Relaxed structures from a DFT study of Ar on Ir's site in Ir (Fm-3m)

They can include metastable forms and reference structures, such as a clean host or a free molecule. Learned potentials proposed many of the starting structures, and made any amorphous part.

A periodic cell (ArIr215), relaxed in r2SCAN:
216
Lattice="0 11.5368 11.5368 11.5368 0 11.5368 11.5368 11.5368 0" pbc="T T T"
Ar 0 0 0
Ir 1.978 1.978 0
Ir 3.858 3.858 0
Ir 5.768 5.768 0
Ir 7.679 7.679 0
Ir 9.559 9.559 0
Ir 3.854 1.927 1.927
Ir 5.772 3.847 1.925
Ir 1.927 3.854 1.927
Ir 3.847 5.772 1.925
Ir 7.69 5.765 1.925
Ir 5.765 7.69 1.925
Ir 9.61 7.683 1.927
Ir 7.683 9.61 1.927
Ir 1.978 0 1.978
Ir 0 1.978 1.978
Ir 11.537 9.559 1.978
Ir 9.559 11.537 1.978
Ir 5.772 1.925 3.847
Ir 3.846 3.846 3.846
Ir 7.691 3.845 3.845
Ir 1.925 5.772 3.847
Ir 5.768 5.768 3.847
Ir 9.612 5.765 3.847
Ir 3.845 7.691 3.845
Ir 7.69 7.69 3.846
Ir 5.765 9.612 3.847
Ir 11.537 11.537 3.815
Ir 3.858 0 3.858
Ir 1.927 1.927 3.854
Ir 0 3.858 3.858
Ir 11.537 7.679 3.858
Ir 9.61 9.61 3.854
Ir 13.463 9.61 3.854
Ir 7.679 11.537 3.858
Ir 9.61 13.463 3.854
Ir 5.768 0 5.768
Ir 3.847 1.925 5.772
Ir 7.69 1.925 5.765
Ir 1.925 3.847 5.772
Ir 5.768 3.847 5.768
Ir 9.612 3.847 5.765
Ir 0 5.768 5.768
Ir 3.847 5.768 5.768
Ir 7.69 5.768 5.768
Ir 11.537 5.768 5.768
Ir 1.925 7.69 5.765
Ir 5.768 7.69 5.768
Ir 9.612 7.69 5.772
Ir 13.462 7.69 5.772
Ir 3.847 9.612 5.765
Ir 7.69 9.612 5.772
Ir 11.537 9.615 5.771
Ir 15.384 9.612 5.772
Ir 5.768 11.537 5.768
Ir 9.615 11.537 5.771
Ir 13.459 11.537 5.771
Ir 7.69 13.462 5.772
Ir 11.537 13.459 5.771
Ir 9.612 15.384 5.772
Ir 7.679 0 7.679
Ir 5.765 1.925 7.69
Ir 9.61 1.927 7.683
Ir 3.845 3.845 7.691
Ir 7.69 3.846 7.69
Ir 11.537 3.858 7.679
Ir 1.925 5.765 7.69
Ir 5.768 5.768 7.69
Ir 9.612 5.772 7.69
Ir 13.462 5.772 7.69
Ir 0 7.679 7.679
Ir 3.846 7.69 7.69
Ir 7.691 7.691 7.691
Ir 11.537 7.693 7.693
Ir 15.382 7.691 7.691
Ir 1.927 9.61 7.683
Ir 5.772 9.612 7.69
Ir 9.615 9.615 7.692
Ir 13.459 9.615 7.692
Ir 17.302 9.612 7.69
Ir 3.858 11.537 7.679
Ir 7.693 11.537 7.693
Ir 11.537 11.537 7.692
Ir 15.38 11.537 7.693
Ir 5.772 13.462 7.69
Ir 9.615 13.459 7.692
Ir 13.459 13.459 7.692
Ir 7.691 15.382 7.691
Ir 11.537 15.38 7.693
Ir 9.612 17.302 7.69
Ir 9.559 0 9.559
Ir 7.683 1.927 9.61
Ir 11.537 1.978 9.559
Ir 5.765 3.847 9.612
Ir 9.61 3.854 9.61
Ir 13.463 3.854 9.61
Ir 3.847 5.765 9.612
Ir 7.69 5.772 9.612
Ir 11.537 5.771 9.615
Ir 15.384 5.772 9.612
Ir 1.927 7.683 9.61
Ir 5.772 7.69 9.612
Ir 9.615 7.692 9.615
Ir 13.459 7.692 9.615
Ir 17.302 7.69 9.612
Ir 0 9.559 9.559
Ir 3.854 9.61 9.61
Ir 7.692 9.615 9.615
Ir 11.537 9.614 9.614
Ir 15.382 9.615 9.615
Ir 19.22 9.61 9.61
Ir 1.978 11.537 9.559
Ir 5.771 11.537 9.615
Ir 9.614 11.537 9.614
Ir 13.459 11.537 9.614
Ir 17.302 11.537 9.615
Ir 3.854 13.463 9.61
Ir 7.692 13.459 9.615
Ir 11.537 13.459 9.614
Ir 15.382 13.459 9.615
Ir 5.772 15.384 9.612
Ir 9.615 15.382 9.615
Ir 13.459 15.382 9.615
Ir 7.69 17.302 9.612
Ir 11.537 17.302 9.615
Ir 9.61 19.22 9.61
Ir 9.559 1.978 11.537
Ir 11.537 3.815 11.537
Ir 7.679 3.858 11.537
Ir 5.768 5.768 11.537
Ir 9.615 5.771 11.537
Ir 13.459 5.771 11.537
Ir 3.858 7.679 11.537
Ir 7.693 7.693 11.537
Ir 11.537 7.692 11.537
Ir 15.38 7.693 11.537
Ir 1.978 9.559 11.537
Ir 5.771 9.615 11.537
Ir 9.614 9.614 11.537
Ir 13.459 9.614 11.537
Ir 17.302 9.615 11.537
Ir 3.815 11.537 11.537
Ir 7.692 11.537 11.537
Ir 11.537 11.537 11.537
Ir 15.381 11.537 11.537
Ir 19.258 11.537 11.537
Ir 5.771 13.459 11.537
Ir 9.614 13.459 11.537
Ir 13.459 13.459 11.537
Ir 17.302 13.459 11.537
Ir 7.693 15.38 11.537
Ir 11.537 15.381 11.537
Ir 15.38 15.38 11.537
Ir 9.615 17.302 11.537
Ir 13.459 17.302 11.537
Ir 11.537 19.258 11.537
Ir 9.61 3.854 13.463
Ir 7.69 5.772 13.462
Ir 11.537 5.771 13.459
Ir 5.772 7.69 13.462
Ir 9.615 7.692 13.459
Ir 13.459 7.692 13.459
Ir 3.854 9.61 13.463
Ir 7.692 9.615 13.459
Ir 11.537 9.614 13.459
Ir 15.382 9.615 13.459
Ir 5.771 11.537 13.459
Ir 9.614 11.537 13.459
Ir 13.459 11.537 13.459
Ir 17.302 11.537 13.459
Ir 7.692 13.459 13.459
Ir 11.537 13.459 13.459
Ir 15.382 13.459 13.459
Ir 19.22 13.463 13.463
Ir 9.615 15.382 13.459
Ir 13.459 15.382 13.459
Ir 17.302 15.384 13.462
Ir 11.537 17.302 13.459
Ir 15.384 17.302 13.462
Ir 13.463 19.22 13.463
Ir 9.612 5.772 15.384
Ir 7.691 7.691 15.382
Ir 11.537 7.693 15.38
Ir 5.772 9.612 15.384
Ir 9.615 9.615 15.382
Ir 13.459 9.615 15.382
Ir 7.693 11.537 15.38
Ir 11.537 11.537 15.381
Ir 15.38 11.537 15.38
Ir 9.615 13.459 15.382
Ir 13.459 13.459 15.382
Ir 17.302 13.462 15.384
Ir 11.537 15.38 15.38
Ir 15.382 15.382 15.382
Ir 19.227 15.383 15.383
Ir 13.462 17.302 15.384
Ir 17.305 17.305 15.383
Ir 15.383 19.227 15.383
Ir 9.612 7.69 17.302
Ir 7.69 9.612 17.302
Ir 11.537 9.615 17.302
Ir 9.615 11.537 17.302
Ir 13.459 11.537 17.302
Ir 11.537 13.459 17.302
Ir 15.384 13.462 17.302
Ir 13.462 15.384 17.302
Ir 17.305 15.383 17.305
Ir 15.383 17.305 17.305
Ir 19.227 17.305 17.305
Ir 17.305 19.227 17.305
Ir 9.61 9.61 19.22
Ir 13.463 13.463 19.22
Ir 15.383 15.383 19.227
Ir 17.305 17.305 19.227
Ir 19.227 19.227 19.227
Ir 11.537 11.537 19.258
